Relaxed structures: Pn-3m Cu2O(111) on R-3m RbSmO2(0001)

2 cells of Cu2O(111) on 6 of RbSmO2(0001), with [10-1] along [1-100]; the film is strained by +3.2% and +3.2% in the plane and −5.3% along its normal. The learned potential PET-MAD placed the film on the substrate, for up to three pairs of terminations. DFT then relaxed up to 6 Å on each side of the interface, with the rest of the substrate held and the rest of the film rigid, and the same atoms of each slab alone.

The interface (72 Cu, 72 O, 18 Rb and 18 Sm atoms), relaxed in r2SCAN+rVV10:
180
Lattice="-5.358 -3.0935 0 5.358 -9.2804 0 0 0 56" pbc="T T F"
Rb 1.656 -9.359 7.588
Rb -0.13 -6.265 7.588
Rb -1.916 -3.172 7.588
O 1.711 -7.261 9.398
O -0.075 -4.167 9.398
O -1.861 -1.074 9.398
O 0.042 -10.286 9.52
O -1.744 -7.192 9.52
O -3.53 -4.099 9.52
Sm 3.583 -8.242 10.472
Sm 1.797 -5.149 10.472
Sm 0.011 -2.055 10.472
Sm 1.767 -11.352 10.607
Sm -0.019 -8.259 10.607
Sm -1.805 -5.165 10.607
O 3.53 -6.21 11.644
O 1.744 -3.116 11.644
O -0.042 -0.023 11.644
O 1.807 -9.267 11.697
O 0.021 -6.173 11.697
O -1.765 -3.08 11.697
Rb 0 -10.312 13.73
Rb -1.786 -7.218 13.73
Rb 1.786 -7.218 13.73
Rb -3.572 -4.125 13.73
Rb 0 -4.125 13.73
Rb -1.786 -1.031 13.73
O 0 -8.249 15.802
O 3.572 -8.249 15.802
O -1.786 -5.156 15.802
O 1.786 -5.156 15.802
O -3.572 -2.062 15.802
O 0 -2.062 15.802
Sm 1.786 -9.28 16.981
Sm 0 -6.187 16.981
Sm 3.572 -6.187 16.981
Sm -1.786 -3.094 16.981
Sm 1.786 -3.093 16.981
Sm 0 0 16.981
O 0 -10.312 18.16
O -1.786 -7.218 18.16
O 1.786 -7.218 18.16
O -3.572 -4.125 18.16
O 0 -4.125 18.16
O -1.786 -1.031 18.16
Rb 0 -8.249 20.233
Rb 3.572 -8.249 20.233
Rb -1.786 -5.156 20.233
Rb 1.786 -5.156 20.233
Rb -3.572 -2.062 20.233
Rb 0 -2.062 20.233
O 1.743 -9.308 22.237
O -0.045 -6.213 22.242
O -1.829 -3.121 22.239
O -1.756 -9.263 22.308
O -3.538 -6.169 22.31
O -5.325 -3.078 22.306
Sm 1.782 -7.223 23.389
Sm -0.002 -4.127 23.386
Sm -1.789 -1.034 23.385
Sm -0.027 -10.329 23.55
Sm -1.808 -7.232 23.562
Sm -3.594 -4.139 23.56
O 3.5 -8.294 24.524
O 1.716 -5.198 24.525
O -0.071 -2.103 24.527
O 0.061 -8.219 24.639
O -3.504 -2.03 24.643
O -1.719 -5.112 24.655
Rb 1.828 -9.26 26.476
Rb 0.118 -6.119 26.493
Rb -1.66 -3.022 26.488
O 1.319 -10.615 29.109
O 0.572 -4.848 29.097
Cu -0.439 -10.447 29.637
Cu -1.18 -4.785 29.634
Cu 1.299 -3.246 29.631
Cu 2.125 -9.066 29.69
Cu 1.739 -6.148 29.663
Cu -3.515 -2.997 29.657
Cu 0.019 -7.899 29.871
O 3.061 -7.456 29.946
O -3.031 -4.791 29.933
Cu -1.151 -2.394 29.929
O -1.109 -7.589 31.38
O -0.819 -1.241 31.409
Cu 2.856 -7.495 31.802
Cu -2.881 -4.625 31.791
Cu 0.094 -12.095 31.86
Cu 2.766 -10.48 31.94
Cu -0.254 -6.041 31.923
Cu 2.482 -4.535 31.85
Cu -0.148 -9.067 32.039
Cu -0.008 -2.811 32.06
O 0.957 -10.537 32.35
O 0.703 -4.51 32.35
O 2.614 -7.525 33.639
O -2.736 -4.428 33.631
Cu 0.833 -10.617 34.163
Cu -1.842 -9.073 34.163
Cu 3.509 -9.071 34.164
Cu 0.832 -7.522 34.164
Cu -1.849 -5.977 34.164
Cu -4.526 -4.429 34.164
Cu 0.833 -4.43 34.163
Cu -1.842 -2.886 34.163
O -0.954 -7.524 34.648
O -0.954 -1.337 34.648
O 0.833 -10.616 35.995
O 0.833 -4.429 35.995
Cu -0.954 -10.616 36.481
Cu 1.73 -9.073 36.48
Cu -0.953 -7.524 36.48
Cu -3.628 -5.979 36.48
Cu 1.723 -5.977 36.482
Cu -0.954 -4.429 36.481
Cu -3.635 -2.884 36.482
Cu -0.953 -1.337 36.48
O 2.618 -7.524 36.966
O -2.74 -4.431 36.966
O -0.953 -7.523 38.312
O -0.953 -1.336 38.312
Cu -0.056 -12.166 38.798
Cu 2.618 -10.616 38.799
Cu -0.063 -9.071 38.799
Cu -2.74 -7.522 38.799
Cu 2.619 -7.524 38.798
Cu -0.056 -5.979 38.798
Cu -2.739 -4.43 38.798
Cu -0.063 -2.884 38.799
O 0.832 -10.617 39.284
O 0.832 -4.431 39.284
O 2.619 -7.523 40.63
O -2.739 -4.429 40.63
Cu 0.833 -10.617 41.116
Cu -1.842 -9.073 41.116
Cu 3.509 -9.071 41.117
Cu 0.832 -7.522 41.117
Cu -1.849 -5.977 41.117
Cu -4.526 -4.429 41.117
Cu 0.833 -4.43 41.116
Cu -1.842 -2.886 41.116
O -0.954 -7.524 41.602
O -0.954 -1.337 41.602
O 0.833 -10.616 42.948
O 0.833 -4.429 42.948
Cu -0.954 -10.616 43.435
Cu 1.73 -9.073 43.434
Cu -0.953 -7.524 43.434
Cu -3.628 -5.979 43.434
Cu 1.723 -5.977 43.435
Cu -0.954 -4.429 43.435
Cu -3.635 -2.884 43.435
Cu -0.953 -1.337 43.434
O 2.618 -7.524 43.919
O -2.74 -4.431 43.919
O -0.955 -7.52 45.242
O -0.955 -1.333 45.242
Cu -0.057 -12.164 45.696
Cu 2.614 -10.614 45.69
Cu -0.068 -9.071 45.695
Cu -2.744 -7.52 45.69
Cu -0.057 -5.977 45.696
Cu -0.068 -2.884 45.695
Cu 2.625 -7.524 45.764
Cu -2.733 -4.43 45.764
O 0.83 -10.614 46.131
O 0.83 -4.427 46.131
O 2.619 -7.521 47.613
O -2.739 -4.427 47.613
Cu -1.819 -9.028 47.948
Cu 0.784 -7.516 47.945
Cu -4.574 -4.422 47.945
Cu -1.819 -2.841 47.948
Cu 0.85 -10.616 47.998
Cu 3.531 -9.111 47.951
Cu -1.827 -6.018 47.951
Cu 0.85 -4.429 47.998
O -0.953 -7.522 48.467
O -0.953 -1.335 48.467

The strained slab of Pn-3m Cu2O(111) alone (72 Cu and 36 O atoms), relaxed in r2SCAN+rVV10:
108
Lattice="-5.358 -3.0935 0 5.358 -9.2804 0 0 0 33.6" pbc="T T F"
O 1.228 -10.63 7.106
O 0.592 -4.81 7.11
Cu -0.515 -10.485 7.646
Cu 2.075 -9.097 7.584
Cu -1.159 -4.774 7.586
Cu 1.339 -3.227 7.648
Cu 1.704 -6.15 7.653
Cu -3.525 -2.981 7.651
Cu 0.003 -7.926 7.884
O 2.981 -7.497 7.924
O -2.997 -4.761 7.925
Cu -1.14 -2.397 7.898
O -1.113 -7.592 9.386
O -0.85 -1.254 9.389
Cu 0.063 -12.108 9.847
Cu 2.805 -7.526 9.785
Cu -2.869 -4.613 9.785
Cu 2.474 -4.531 9.846
Cu 2.734 -10.497 9.915
Cu -0.256 -6.038 9.914
Cu -0.174 -9.084 10.039
Cu -0.025 -2.812 10.043
O 0.93 -10.554 10.344
O 0.695 -4.504 10.345
O 2.6 -7.531 11.629
O -2.75 -4.433 11.628
Cu 0.819 -10.623 12.154
Cu -1.856 -9.078 12.154
Cu 3.495 -9.076 12.155
Cu 0.818 -7.528 12.155
Cu -1.863 -5.983 12.155
Cu -4.54 -4.434 12.155
Cu 0.819 -4.436 12.154
Cu -1.856 -2.891 12.154
O -0.968 -7.529 12.639
O -0.968 -1.342 12.639
O 0.819 -10.622 13.986
O 0.819 -4.435 13.986
Cu -0.968 -10.621 14.472
Cu 1.716 -9.078 14.471
Cu -0.967 -7.529 14.471
Cu -3.642 -5.985 14.471
Cu 1.709 -5.983 14.473
Cu -0.968 -4.434 14.472
Cu -3.649 -2.889 14.473
Cu -0.967 -1.342 14.471
O 2.604 -7.529 14.957
O -2.754 -4.436 14.957
O -0.967 -7.528 16.303
O -0.967 -1.341 16.303
Cu -0.07 -12.172 16.789
Cu 2.604 -10.621 16.79
Cu -0.077 -9.076 16.79
Cu -2.754 -7.528 16.79
Cu 2.605 -7.529 16.789
Cu -0.07 -5.985 16.789
Cu -2.753 -4.436 16.789
Cu -0.077 -2.889 16.79
O 0.818 -10.623 17.275
O 0.818 -4.436 17.275
O 2.605 -7.528 18.621
O -2.753 -4.435 18.621
Cu 0.819 -10.623 19.107
Cu -1.856 -9.078 19.107
Cu 3.495 -9.076 19.108
Cu 0.818 -7.528 19.108
Cu -1.863 -5.983 19.108
Cu -4.54 -4.434 19.108
Cu 0.819 -4.436 19.107
Cu -1.856 -2.891 19.107
O -0.968 -7.529 19.593
O -0.968 -1.342 19.593
O 0.819 -10.622 20.939
O 0.819 -4.435 20.939
Cu -0.968 -10.621 21.425
Cu 1.716 -9.078 21.424
Cu -0.967 -7.529 21.424
Cu -3.642 -5.985 21.424
Cu 1.709 -5.983 21.426
Cu -0.968 -4.434 21.425
Cu -3.649 -2.889 21.426
Cu -0.967 -1.342 21.424
O 2.604 -7.529 21.91
O -2.754 -4.436 21.91
O -0.969 -7.526 23.233
O -0.969 -1.339 23.233
Cu -0.07 -12.169 23.687
Cu 2.6 -10.619 23.681
Cu -0.082 -9.077 23.686
Cu -2.758 -7.526 23.681
Cu -0.07 -5.982 23.687
Cu -0.082 -2.89 23.686
Cu 2.611 -7.529 23.755
Cu -2.747 -4.436 23.755
O 0.816 -10.62 24.122
O 0.816 -4.433 24.122
O 2.605 -7.526 25.604
O -2.753 -4.433 25.604
Cu 3.518 -9.117 25.942
Cu -1.833 -9.033 25.939
Cu 0.77 -7.521 25.936
Cu -1.841 -6.023 25.942
Cu -1.833 -2.846 25.939
Cu 0.77 -1.334 25.936
Cu 0.836 -10.622 25.989
Cu 0.836 -4.435 25.989
O -0.967 -7.527 26.458
O -0.967 -1.34 26.458
